Relaxed point defects in Zn2PdO4 (P4122)

Each is one defect in a periodic cell, named by the atoms that it adds and removes. Nearby atoms may have rearranged, and its site needn't be the most stable one. Unless it was free, the lattice is the bulk crystal's, which may come from another functional.

One O vacancy (O63Pd16Zn32, charge +2), loosely relaxed in r2SCAN:
111
Lattice="6.0241 6.0241 -8.4371 6.0241 -6.0241 -8.4371 -6.0241 6.0241 -8.4371" pbc="T T T"
Zn 4.628 6.015 -23.227
O 4.482 3.143 -21.208
Zn 6.007 4.628 -21.095
O 4.404 5.946 -21.14
O 7.574 3.14 -20.983
O 2.89 4.463 -19.084
O 6.129 1.578 -19.027
Pd 7.509 3.023 -18.993
O 6.132 4.461 -19.032
Pd 1.503 9.036 -18.97
O 2.884 1.536 -18.882
O 8.896 1.543 -18.871
O 2.897 7.56 -18.882
Zn 4.51 4.531 -17.947
Zn 5.968 1.45 -17.045
O 1.538 2.882 -16.99
O 7.518 2.884 -16.966
O 1.55 8.908 -16.98
O 1.574 0.113 -16.917
O 10.444 0.12 -16.85
O 7.522 0.172 -16.867
Pd 2.999 1.491 -16.884
Pd 9.009 1.504 -16.879
O 1.586 6.133 -16.89
Pd 3.023 7.512 -16.868
O 4.468 0.138 -16.801
O 4.501 2.87 -16.781
O 4.458 6.127 -16.819
Zn 1.477 4.499 -15.848
Zn 1.477 10.526 -15.841
O 3.147 1.524 -14.88
O 9.189 1.552 -14.879
O 3.146 7.554 -14.869
Zn 4.439 -0.086 -14.788
O -0.098 1.58 -14.816
Pd -1.475 3.018 -14.775
Pd 4.49 3.034 -14.791
Zn -1.421 6.032 -14.771
Zn 4.651 6.033 -14.759
O -0.111 7.608 -14.799
Pd -1.498 9.041 -14.77
O 5.873 -1.521 -14.735
O 9.144 -1.538 -14.656
O 5.918 4.409 -14.737
O -0.108 4.459 -14.731
O 3.1 4.456 -14.656
O -0.119 10.478 -14.725
Zn 1.504 1.512 -13.695
Zn 1.519 7.545 -13.714
Zn 8.08 1.468 -13.346
O 4.465 -2.894 -12.762
O -1.55 3.117 -12.767
O 4.485 3.114 -12.782
Pd 3.001 -1.491 -12.654
Pd 9.033 -1.511 -12.651
Zn 5.994 -1.438 -12.652
O 4.448 -0.081 -12.741
Pd -3.005 4.536 -12.656
Pd 3.011 4.525 -12.653
Zn 6.016 4.592 -12.65
O -1.575 5.907 -12.701
O 4.447 5.906 -12.712
O 7.565 -2.901 -12.553
O 7.583 -0.155 -12.58
O 1.569 -0.109 -12.615
Zn -0.001 4.601 -12.65
O 1.582 5.911 -12.627
O 1.542 3.132 -12.548
O 7.581 3.124 -12.543
Zn -1.469 1.524 -11.562
Zn 4.513 1.516 -11.588
Zn -1.554 7.545 -11.645
Zn 4.497 7.533 -11.608
O 2.889 -1.539 -10.651
O 2.9 4.492 -10.665
Pd 7.506 -3.02 -10.556
O 6.125 -1.583 -10.585
O 6.138 4.441 -10.583
O -3.125 4.488 -10.647
O 0.121 4.463 -10.574
Zn 1.43 6.025 -10.56
O 6.126 -4.456 -10.524
Zn 1.43 0.005 -10.54
Zn 7.434 -0.029 -10.499
O 0.134 1.582 -10.485
O 6.152 1.569 -10.506
Pd 1.503 3.022 -10.54
O 2.898 1.554 -10.439
Zn 4.502 -1.511 -9.486
Zn -1.508 4.501 -9.494
Zn 4.513 4.51 -9.488
Zn 6.004 -4.609 -8.459
O 1.581 0.118 -8.469
O 1.559 2.915 -8.54
O 4.451 0.116 -8.404
Zn 0.016 1.435 -8.424
Zn 6.02 1.429 -8.432
Pd 3.017 1.501 -8.435
O 4.472 -3.135 -8.341
O -1.546 2.894 -8.33
O 4.482 2.899 -8.334
Zn 1.535 -1.498 -7.388
Zn 1.497 4.525 -7.374
O 3.138 1.544 -6.434
O -0.099 1.599 -6.365
Pd -1.502 3.01 -6.327
O 3.138 -1.544 -6.221
O -2.949 4.436 -6.223
Zn 1.528 1.509 -5.272
O 1.571 -0.126 -4.195
Zn 1.406 -0.003 -2.124

One Zn vacancy (O64Pd16Zn31, charge -2), loosely relaxed in r2SCAN:
111
Lattice="6.0241 6.0241 -8.4371 6.0241 -6.0241 -8.4371 -6.0241 6.0241 -8.4371" pbc="T T T"
Zn 4.661 6.068 -23.189
O 4.505 3.147 -21.2
Pd 3.025 4.534 -21.094
Zn 6.066 4.657 -21.106
O 4.451 5.914 -21.121
O 7.578 3.093 -20.975
O 2.899 4.481 -19.092
Pd 7.509 3.003 -18.975
O 6.131 4.443 -18.997
O 2.892 1.542 -18.913
O 8.914 1.531 -18.89
O 6.123 1.571 -18.941
O 2.895 7.566 -18.888
Zn 4.511 4.507 -17.924
O 1.572 2.895 -16.993
O 7.558 2.886 -16.973
O 1.543 8.923 -16.978
O 1.604 0.101 -16.923
O 7.598 0.096 -16.917
O 10.467 0.106 -16.861
Zn 6.027 1.398 -16.852
Pd 3.039 1.49 -16.875
Pd 9.029 1.483 -16.889
O 1.576 6.124 -16.902
Pd 3.009 7.515 -16.88
O 4.461 0.097 -16.843
Zn 0.035 1.424 -16.811
O 4.502 2.891 -16.777
O 4.447 6.137 -16.843
Zn 1.515 4.466 -15.794
O -0.199 1.624 -14.85
O 3.176 1.555 -14.919
O 9.118 1.552 -14.886
O 3.138 7.56 -14.877
O 5.912 1.565 -14.789
Pd 4.523 3.001 -14.77
O -0.146 4.46 -14.774
Zn -1.428 6.028 -14.769
Zn 4.613 6.018 -14.762
O -0.111 7.604 -14.805
Pd -1.487 9.049 -14.766
O 9.175 -1.519 -14.66
Zn 4.529 0.02 -14.724
O 3.131 4.482 -14.661
O 5.922 4.468 -14.73
O -0.107 10.476 -14.738
O 3.134 -1.578 -14.636
Zn 7.532 1.514 -13.704
Zn 1.522 7.53 -13.715
O -1.578 3.135 -12.791
O 4.476 3.128 -12.763
Zn 6.026 -1.433 -12.656
O 4.458 -0.146 -12.651
Zn 0.015 4.533 -12.7
Pd 2.997 4.524 -12.652
Zn 6.013 4.604 -12.666
O -1.562 5.901 -12.692
O 4.467 5.921 -12.7
O 7.578 -2.894 -12.56
Pd 3.019 -1.535 -12.623
O 1.623 -0.202 -12.57
O 7.604 -0.116 -12.619
O 7.559 3.135 -12.552
O 1.566 5.915 -12.631
O 1.551 3.176 -12.511
Zn -1.489 1.534 -11.635
Zn 4.457 1.511 -11.63
Zn -1.515 7.537 -11.617
O -3.133 4.471 -10.653
O 2.906 -1.582 -10.629
O 6.145 -1.573 -10.572
Zn 1.426 0.032 -10.608
Pd 1.488 3.04 -10.555
O 6.133 4.447 -10.584
O 0.095 4.463 -10.582
O 2.889 4.502 -10.648
Zn 1.398 6.025 -10.565
O 6.139 -4.447 -10.472
Pd 7.526 -3.016 -10.549
Zn 7.437 0.001 -10.544
O 0.1 1.601 -10.508
O 6.122 1.575 -10.526
Pd 7.513 3.009 -10.55
O 2.891 1.573 -10.43
Zn 4.515 -1.509 -9.489
Zn -1.523 4.508 -9.494
Zn 4.502 4.513 -9.496
O 1.578 0.114 -8.514
Zn 0.004 1.424 -8.455
O 1.543 2.893 -8.516
O 4.444 -3.121 -8.358
O 4.452 0.122 -8.415
Zn 6.026 1.42 -8.446
Pd 3.008 1.5 -8.438
O -1.554 2.895 -8.34
O 4.48 2.901 -8.332
Zn 1.502 -1.499 -7.398
Zn -4.488 4.539 -7.36
Zn 1.517 4.506 -7.372
Pd 4.491 -3.005 -6.366
O -0.094 1.57 -6.385
O 3.133 1.554 -6.428
Pd -1.479 3.005 -6.329
O -0.125 4.469 -6.297
O 3.089 -1.482 -6.222
Zn 1.515 1.511 -5.272
O -1.483 3.088 -4.334
Pd 3.002 -1.481 -4.226
O 1.567 -0.099 -4.168
Zn -1.494 1.5 -3.161
Zn 1.418 0.003 -2.101

One Zn vacancy (O64Pd16Zn31, charge -1, atomic moments summing to 0.9 μB), loosely relaxed in r2SCAN:
111
Lattice="6.0241 6.0241 -8.4371 6.0241 -6.0241 -8.4371 -6.0241 6.0241 -8.4371" pbc="T T T"
Zn 4.62 6.041 -23.199
O 4.499 3.143 -21.201
Pd 3.02 4.533 -21.093
Zn 6.047 4.634 -21.106
O 4.452 5.912 -21.129
O 7.575 3.1 -20.978
O 2.901 4.479 -19.092
Pd 7.514 3.003 -18.979
O 6.142 4.449 -19.005
O 2.89 1.543 -18.91
O 8.911 1.535 -18.887
O 6.125 1.575 -18.942
O 2.897 7.567 -18.887
Zn 4.509 4.513 -17.92
O 1.563 2.894 -16.992
O 7.561 2.885 -16.977
O 1.546 8.924 -16.978
O 1.592 0.111 -16.923
O 7.599 0.101 -16.917
O 10.469 0.115 -16.856
Zn 0.021 1.429 -16.86
Zn 6.024 1.398 -16.854
Pd 3.033 1.495 -16.876
Pd 9.027 1.488 -16.884
O 1.579 6.125 -16.904
Pd 3.01 7.518 -16.879
O 4.455 0.101 -16.842
O 4.5 2.894 -16.78
O 4.452 6.142 -16.842
Zn 1.524 4.473 -15.796
O 9.121 1.548 -14.884
O -0.209 1.597 -14.887
O 3.173 1.56 -14.918
O 3.139 7.563 -14.876
O 5.913 1.567 -14.792
Pd 4.526 3.004 -14.772
O -0.136 4.449 -14.766
Zn -1.416 6.028 -14.764
Zn 4.613 6.02 -14.76
O -0.109 7.606 -14.804
Pd -1.489 9.044 -14.766
O 9.165 -1.526 -14.66
Zn 4.534 0.024 -14.734
O 3.135 4.484 -14.658
O 5.925 4.467 -14.732
O -0.111 10.481 -14.738
O 3.127 -1.565 -14.636
Zn 7.528 1.514 -13.7
Zn 1.524 7.528 -13.716
O 4.518 -2.914 -12.767
O -1.567 3.126 -12.79
O 4.479 3.129 -12.766
Zn 6.027 -1.426 -12.658
O 4.45 -0.137 -12.66
Zn 0.022 4.536 -12.688
Pd 3.002 4.527 -12.652
Zn 6.015 4.602 -12.666
O -1.557 5.895 -12.694
O 4.469 5.923 -12.699
O 7.575 -2.892 -12.559
Pd 3.015 -1.525 -12.627
O 7.604 -0.115 -12.616
O 7.563 3.134 -12.551
O 1.57 5.915 -12.627
O 1.608 -0.201 -12.538
O 1.559 3.173 -12.507
Zn -1.492 1.525 -11.625
Zn 4.466 1.517 -11.627
Zn -1.516 7.532 -11.617
O -3.129 4.472 -10.657
Pd 7.527 -3.013 -10.551
O 2.905 -1.575 -10.626
O 6.144 -1.571 -10.576
Zn 1.431 0.022 -10.57
O 0.099 4.457 -10.579
O 2.89 4.499 -10.646
O 6.137 4.451 -10.583
Zn 1.397 6.023 -10.564
O 6.137 -4.446 -10.487
Zn 7.44 0.004 -10.543
O 0.11 1.589 -10.507
O 6.124 1.578 -10.522
Pd 1.491 3.034 -10.55
Pd 7.515 3.01 -10.548
O 2.891 1.563 -10.43
Zn 4.521 -1.503 -9.488
Zn -1.521 4.51 -9.493
Zn 4.506 4.508 -9.501
O 1.578 0.113 -8.505
O 1.545 2.892 -8.514
O 4.45 -3.123 -8.36
O 4.454 0.122 -8.407
Zn 0.003 1.435 -8.445
Zn 6.029 1.422 -8.444
Pd 3.01 1.503 -8.436
O -1.554 2.899 -8.336
O 4.479 2.902 -8.331
Zn 1.507 -1.506 -7.393
Zn -4.494 4.536 -7.369
Zn 1.508 4.508 -7.374
Pd 4.5 -3.01 -6.361
O 3.136 1.548 -6.428
O -0.1 1.578 -6.377
Pd -1.487 3.011 -6.33
O -0.132 4.474 -6.295
O 3.112 -1.508 -6.226
Zn 1.516 1.511 -5.272
Pd 3.009 -1.489 -4.225
O 1.575 -0.106 -4.175
Zn -1.505 1.505 -3.17
Zn 1.426 0.002 -2.11

One Pd vacancy (O64Pd15Zn32, charge -4), loosely relaxed in r2SCAN:
111
Lattice="6.0241 6.0241 -8.4371 6.0241 -6.0241 -8.4371 -6.0241 6.0241 -8.4371" pbc="T T T"
Zn 4.642 6.026 -23.245
O 4.468 3.135 -21.214
O 4.454 5.93 -21.154
Zn 6.014 4.609 -21.085
O 7.566 3.123 -20.996
O 2.902 4.51 -19.114
O 2.839 1.603 -19.004
O 6.13 1.585 -19.011
Pd 7.514 3.012 -18.989
O 6.132 4.456 -19.039
O 8.915 1.545 -18.881
O 2.904 7.547 -18.885
Zn 4.482 4.449 -17.895
O 1.377 3.01 -17.053
Zn 5.812 1.443 -16.95
O 7.556 2.885 -16.993
O 1.536 8.865 -16.986
O 7.577 0.154 -16.914
Pd 9.038 1.5 -16.878
O 1.567 6.132 -16.911
Pd 3.015 7.492 -16.878
O 10.499 0.153 -16.841
Zn 0.214 1.445 -16.804
O 4.462 6.132 -16.846
O 4.649 3.008 -16.703
Zn 1.547 4.45 -15.861
Zn 7.5 4.479 -15.832
Zn 1.481 10.474 -15.812
Zn 4.402 0.061 -14.961
O 9.161 1.546 -14.874
O 3.125 7.547 -14.871
O 3.187 1.604 -14.752
O 5.896 1.581 -14.782
Pd -1.485 3.013 -14.765
Pd 4.534 3.026 -14.76
Zn -1.419 6.018 -14.764
Zn 4.618 6.009 -14.768
O -0.117 7.598 -14.8
O 9.139 -1.538 -14.692
O -0.103 1.586 -14.744
O -0.102 4.457 -14.716
O 5.951 4.499 -14.681
O -0.136 10.441 -14.692
O 3.126 4.511 -14.643
Zn 7.512 1.527 -13.753
Zn 1.604 1.533 -13.748
Zn 1.514 7.532 -13.704
O 4.466 -2.905 -12.76
O -1.537 3.125 -12.758
Pd 3.011 -1.496 -12.655
Pd 9.033 -1.48 -12.677
Zn 6.02 -1.382 -12.69
O 4.436 -0.122 -12.724
O 4.48 3.161 -12.716
Zn 0.015 4.61 -12.67
O -1.566 5.912 -12.696
O 4.44 5.941 -12.678
O 7.576 -2.864 -12.602
O 1.57 -0.113 -12.621
O 7.614 -0.083 -12.641
O 7.588 3.118 -12.558
Pd 3.021 4.544 -12.641
Zn 6.033 4.644 -12.63
O 1.575 5.929 -12.601
O 1.562 3.135 -12.54
Zn 4.498 1.506 -11.668
Zn -1.508 1.508 -11.615
Zn -1.602 7.556 -11.568
O -3.099 4.437 -10.663
Pd 7.517 -3.001 -10.557
O 2.905 -1.544 -10.639
O 6.104 -1.526 -10.639
Zn 1.424 -0.007 -10.554
Zn 7.435 -0.015 -10.55
Pd 1.519 3.007 -10.554
Pd 7.52 3.001 -10.557
O 0.141 4.416 -10.626
O 6.162 4.443 -10.619
O 2.914 4.486 -10.627
O 6.155 -4.443 -10.536
O 0.122 1.574 -10.519
O 6.125 1.568 -10.539
Zn 1.385 6.026 -10.511
O 2.913 1.526 -10.442
Zn -4.401 6.085 -10.356
Zn 4.556 -1.546 -9.488
Zn -1.478 4.449 -9.506
Zn 4.591 4.56 -9.479
O 1.58 0.104 -8.48
Zn 6.016 1.408 -8.458
O 1.546 2.897 -8.539
O -4.675 5.929 -8.45
O 4.449 0.103 -8.402
Zn 0.014 1.408 -8.424
Pd 3.015 1.49 -8.441
O -1.345 5.927 -8.429
O 4.496 -3.138 -8.324
O -1.53 2.841 -8.332
O 4.483 2.897 -8.342
Zn 1.437 4.56 -7.404
O 3.116 1.527 -6.439
O -0.097 1.568 -6.343
Pd -1.491 3.001 -6.323
Pd 4.51 3.008 -6.326
O -0.134 4.443 -6.263
O 3.124 -1.543 -6.241
O -2.92 4.437 -6.217
Zn 1.531 1.506 -5.214
Pd 3.016 -1.496 -4.225
O 1.592 -0.122 -4.158
Zn -1.484 1.527 -3.129

One Pd vacancy (O64Pd15Zn32, charge -3, atomic moments summing to 0.9 μB), loosely relaxed in r2SCAN:
111
Lattice="6.0241 6.0241 -8.4371 6.0241 -6.0241 -8.4371 -6.0241 6.0241 -8.4371" pbc="T T T"
Zn 4.63 6.026 -23.235
O 4.467 3.136 -21.212
Zn 6.015 4.606 -21.085
O 4.451 5.925 -21.149
O 7.571 3.124 -20.993
O 2.905 4.509 -19.105
O 2.862 1.605 -19.001
O 6.138 1.583 -19.004
Pd 1.513 3.016 -18.977
Pd 7.519 3.013 -18.988
O 6.135 4.454 -19.036
O 8.923 1.548 -18.881
O 2.902 7.548 -18.884
Zn 4.493 4.474 -17.906
Zn 5.818 1.436 -16.955
O 7.556 2.884 -16.991
O 1.389 3.009 -17.041
O 1.536 8.867 -16.987
O 7.571 0.151 -16.916
Pd 9.037 1.501 -16.878
O 1.566 6.135 -16.914
Pd 3.014 7.494 -16.878
O 10.504 0.15 -16.84
Zn 0.208 1.436 -16.799
O 4.462 6.137 -16.842
O 4.639 3.011 -16.714
Zn 1.536 4.472 -15.85
Zn 7.504 4.482 -15.829
Zn 1.478 10.461 -15.802
Zn 4.4 0.055 -14.962
O 9.154 1.548 -14.875
O 3.126 7.549 -14.872
O 3.168 1.608 -14.754
O 5.882 1.569 -14.801
Pd -1.49 3.013 -14.766
Pd 4.52 3.017 -14.777
Zn -1.421 6.019 -14.765
Zn 4.619 6.013 -14.765
O -0.118 7.599 -14.797
O 3.106 -1.583 -14.655
O 9.138 -1.539 -14.683
O -0.109 1.584 -14.75
O -0.106 4.455 -14.718
O 3.125 4.509 -14.65
O 5.938 4.477 -14.685
O -0.14 10.444 -14.694
Zn 7.502 1.528 -13.753
Zn 1.578 1.528 -13.733
Zn 1.515 7.534 -13.703
O 4.473 -2.901 -12.76
O -1.541 3.126 -12.761
Pd 3.015 -1.495 -12.655
Pd 9.03 -1.482 -12.669
Zn 6.02 -1.381 -12.694
O 4.436 -0.115 -12.728
O 4.481 3.155 -12.738
Zn 0.015 4.607 -12.67
O -1.566 5.908 -12.696
O 4.444 5.939 -12.678
O 7.574 -2.871 -12.58
O 1.571 -0.116 -12.623
O 7.609 -0.085 -12.64
O 7.581 3.122 -12.558
Pd 3.023 4.543 -12.648
Zn 6.034 4.645 -12.626
O 1.578 5.925 -12.606
O 1.563 3.135 -12.543
Zn 4.503 1.511 -11.66
Zn -1.511 1.51 -11.615
Zn -1.572 7.55 -11.585
O -3.102 4.44 -10.663
O 2.907 -1.543 -10.642
O 6.117 -1.55 -10.634
Zn 1.426 -0.005 -10.553
Zn 7.433 -0.012 -10.553
Pd 1.519 3.007 -10.554
Pd 7.519 3.001 -10.557
O 0.143 4.42 -10.623
O 6.163 4.449 -10.606
O 2.915 4.484 -10.636
O 6.171 -4.455 -10.517
O 0.123 1.575 -10.522
O 6.126 1.57 -10.536
Zn 1.399 6.026 -10.521
O 2.914 1.529 -10.444
Zn -4.398 6.078 -10.356
Zn 4.552 -1.542 -9.492
Zn -1.476 4.439 -9.513
Zn 4.577 4.552 -9.481
O 1.579 0.104 -8.479
Zn 6.013 1.411 -8.455
O 1.549 2.897 -8.542
O -1.399 5.949 -8.45
O 4.449 0.103 -8.403
Zn 0.016 1.413 -8.428
Pd 3.014 1.489 -8.441
O -4.627 5.945 -8.431
O 4.496 -3.14 -8.327
O -1.532 2.843 -8.33
O 4.48 2.897 -8.339
Zn 1.45 4.553 -7.401
O 3.115 1.529 -6.439
O -0.099 1.571 -6.346
Pd -1.492 3.002 -6.323
Pd 4.509 3.006 -6.326
O -0.136 4.45 -6.276
O 3.122 -1.543 -6.239
Zn 1.526 1.511 -5.224
Pd 3.014 -1.495 -4.225
O 1.593 -0.114 -4.154
Zn -1.473 1.528 -3.128

One interstitial O atom (O65Pd16Zn32, charge -2), loosely relaxed in r2SCAN:
113
Lattice="6.0241 6.0241 -8.4371 6.0241 -6.0241 -8.4371 -6.0241 6.0241 -8.4371" pbc="T T T"
Zn 4.586 6.012 -23.203
Pd 3.062 4.472 -21.087
Zn 5.998 4.526 -21.117
O 4.481 5.883 -21.133
O 7.436 3.015 -21.011
Zn 4.503 7.52 -20.071
O 2.88 4.483 -19.097
O 6.105 1.521 -18.979
Pd 7.477 2.969 -19.019
O 6.116 4.427 -19.032
Pd 1.498 9.073 -18.961
O 8.905 1.523 -18.91
O 2.86 1.551 -18.914
O 2.905 7.603 -18.886
Zn 4.483 4.55 -17.962
Zn 5.966 1.367 -17.023
O 1.506 2.9 -17.003
O 7.585 2.899 -17.03
O 1.586 8.952 -16.963
O 1.545 0.116 -16.932
O 7.599 0.086 -16.949
Pd 2.981 1.499 -16.905
Pd 9.017 1.485 -16.9
O 4.394 2.941 -16.856
O 1.61 6.129 -16.935
O 4.462 6.16 -16.862
Pd 3.024 7.536 -16.885
O 4.394 0.1 -16.842
O 10.458 0.102 -16.846
Zn 0.016 7.412 -16.837
Zn 1.503 4.513 -15.852
Zn 7.523 4.493 -15.877
O 5.939 1.75 -15.151
O 9.117 1.541 -14.886
O 3.132 1.578 -14.906
Pd 4.516 3.078 -14.866
O -0.124 7.56 -14.856
O 3.135 7.598 -14.882
O -0.128 1.566 -14.817
O -0.13 4.434 -14.766
O 5.898 4.509 -14.796
Zn -1.45 5.999 -14.802
Zn 4.605 6.072 -14.773
O -0.127 10.456 -14.773
O 3.122 -1.522 -14.686
O 5.899 -1.505 -14.732
O 3.096 4.539 -14.685
Zn 4.712 0.181 -14.612
Zn 7.48 1.559 -13.768
Zn 1.523 1.487 -13.73
Zn 1.487 7.497 -13.746
O 4.458 -2.881 -12.788
O 5.932 1.101 -12.827
O -1.558 3.123 -12.783
O 4.439 3.199 -12.838
O -1.486 9.052 -12.811
Pd 2.905 -1.576 -12.701
Zn 6.004 -1.224 -12.66
O 1.498 -0.151 -12.667
Pd 2.996 4.549 -12.697
Zn -0.013 4.587 -12.683
Zn 6.013 4.566 -12.689
O -1.558 5.91 -12.743
O 4.444 5.926 -12.714
O 7.55 -2.88 -12.569
O 4.214 -0.23 -12.649
O 7.767 -0.183 -12.63
O 1.538 3.121 -12.588
O 1.522 5.912 -12.638
O 7.589 3.181 -12.542
Zn 4.568 1.55 -11.612
Zn -1.537 7.501 -11.64
O 2.831 -1.601 -10.686
O -3.126 4.529 -10.686
O 2.899 4.47 -10.684
Pd 7.491 -2.987 -10.572
O 6.121 -1.533 -10.604
Zn 1.413 -0.018 -10.601
Zn 7.418 0.08 -10.629
Pd 1.5 3.005 -10.583
O 0.101 4.433 -10.601
O 6.126 4.472 -10.587
Zn 1.43 5.995 -10.586
O 6.106 -4.428 -10.537
O 2.915 1.547 -10.49
O 0.116 1.568 -10.542
O 6.147 1.649 -10.325
Zn 4.463 -1.524 -9.555
Zn -1.532 4.529 -9.505
Zn 4.496 4.503 -9.504
O 1.548 2.903 -8.574
Zn 5.999 -4.605 -8.458
O 1.567 0.107 -8.525
Zn 0.008 1.436 -8.46
Pd 3.008 1.489 -8.481
O 4.456 -3.131 -8.359
O 4.421 0.085 -8.437
O -1.534 2.919 -8.354
O 4.452 2.896 -8.362
Zn -4.499 4.53 -7.387
Zn 1.513 4.513 -7.377
O 3.112 1.525 -6.47
Pd 4.506 -3.023 -6.351
O -0.106 1.618 -6.388
Pd 4.527 2.982 -6.364
O 3.102 -1.559 -6.255
Pd -1.495 3.062 -6.347
O 3.142 4.445 -6.234
Zn 1.507 1.54 -5.285
Pd 3.002 -1.479 -4.243
O 1.557 -0.101 -4.217
Zn -1.531 1.538 -3.21
Zn 1.39 0.022 -2.146

One interstitial O atom (O65Pd16Zn32, charge -1, atomic moments summing to 0.9 μB), loosely relaxed in r2SCAN:
113
Lattice="6.0241 6.0241 -8.4371 6.0241 -6.0241 -8.4371 -6.0241 6.0241 -8.4371" pbc="T T T"
Zn 4.602 6.009 -23.221
Pd 3.047 4.477 -21.103
Zn 6.012 4.563 -21.122
O 4.463 5.891 -21.146
O 7.485 3.069 -20.999
Zn 4.511 7.535 -20.079
O 2.892 4.465 -19.108
Pd 7.488 2.993 -19.002
O 6.116 4.438 -19.032
O 2.868 1.544 -18.914
O 8.899 1.535 -18.9
O 6.109 1.56 -18.944
O 2.907 7.588 -18.902
Zn 4.49 4.525 -17.949
O 1.514 2.896 -17.011
O 7.565 2.895 -17
O 1.563 8.928 -16.988
O 1.544 0.11 -16.943
O 4.401 0.1 -16.858
O 7.589 0.104 -16.929
O 10.456 0.104 -16.861
Zn 5.982 1.4 -16.947
Pd 2.979 1.491 -16.911
Pd 9.02 1.489 -16.902
O 1.596 6.123 -16.948
O 4.452 6.144 -16.862
Zn 0.012 7.423 -16.869
Pd 3.016 7.52 -16.896
O 4.426 2.907 -16.824
Zn 1.502 4.509 -15.857
Zn 7.526 4.506 -15.847
Zn 1.508 10.539 -15.849
O 5.86 1.624 -14.986
O 9.151 1.54 -14.896
O 3.093 1.565 -14.906
O -0.116 7.582 -14.865
O 3.125 7.575 -14.893
O -0.129 1.572 -14.822
Pd 4.486 3.045 -14.828
O -0.125 4.449 -14.77
O 5.889 4.463 -14.773
Zn -1.438 6.019 -14.8
Zn 4.605 6.043 -14.777
O -0.121 10.46 -14.772
O 3.109 -1.551 -14.694
Zn 4.586 0.042 -14.742
O 3.095 4.527 -14.689
Zn 1.498 1.51 -13.718
Zn 7.602 1.521 -13.741
Zn 1.488 7.531 -13.743
O 4.46 -2.898 -12.791
O 5.994 1.403 -12.755
O -1.542 3.141 -12.787
O 4.378 3.214 -12.813
O -1.492 9.095 -12.809
Pd 2.951 -1.548 -12.697
Zn 6.011 -1.332 -12.686
O 4.311 -0.201 -12.699
O 7.709 -0.199 -12.651
O 1.534 -0.134 -12.655
Zn 6.011 4.548 -12.69
Zn -0.014 4.621 -12.686
Pd 2.971 4.575 -12.693
O -1.548 5.95 -12.74
O 4.438 5.924 -12.714
O 7.564 -2.9 -12.576
O 1.517 3.145 -12.582
O 7.644 3.204 -12.558
O 1.515 5.952 -12.627
Zn 4.473 1.533 -11.61
Zn -1.519 7.532 -11.625
Zn 4.488 7.547 -11.635
O 2.857 -1.574 -10.688
O -3.128 4.519 -10.679
O 2.879 4.489 -10.682
Pd 7.499 -3.004 -10.577
O 6.126 -1.553 -10.617
Zn 1.403 -0.015 -10.583
Zn 7.445 0.028 -10.607
Pd 1.482 3.019 -10.579
O 0.095 4.447 -10.599
O 6.128 4.454 -10.603
Zn 1.405 6.019 -10.569
O 6.109 -4.436 -10.538
O 2.881 1.545 -10.477
O 0.111 1.572 -10.542
Pd 7.531 3.036 -10.55
O 6.154 1.606 -10.408
Zn 4.483 -1.523 -9.542
Zn -1.532 4.512 -9.508
Zn 4.494 4.503 -9.521
O 1.539 2.898 -8.572
Zn 6.001 -4.606 -8.463
O 1.567 0.106 -8.508
Zn -0.001 1.423 -8.465
Pd 3.003 1.49 -8.472
O 4.463 -3.131 -8.361
O 4.43 0.099 -8.442
O -1.543 2.899 -8.357
O 4.458 2.893 -8.37
Zn 1.512 4.509 -7.393
O 3.118 1.535 -6.471
Pd 4.521 -3.007 -6.354
O -0.113 1.592 -6.392
Pd -1.502 3.025 -6.353
Pd 4.53 2.993 -6.369
O 3.118 -1.541 -6.25
O -0.128 4.477 -6.314
O 3.137 4.455 -6.241
Zn 1.508 1.521 -5.295
Pd 3.026 -1.455 -4.24
O 1.559 -0.105 -4.218
Zn 1.386 0.013 -2.154
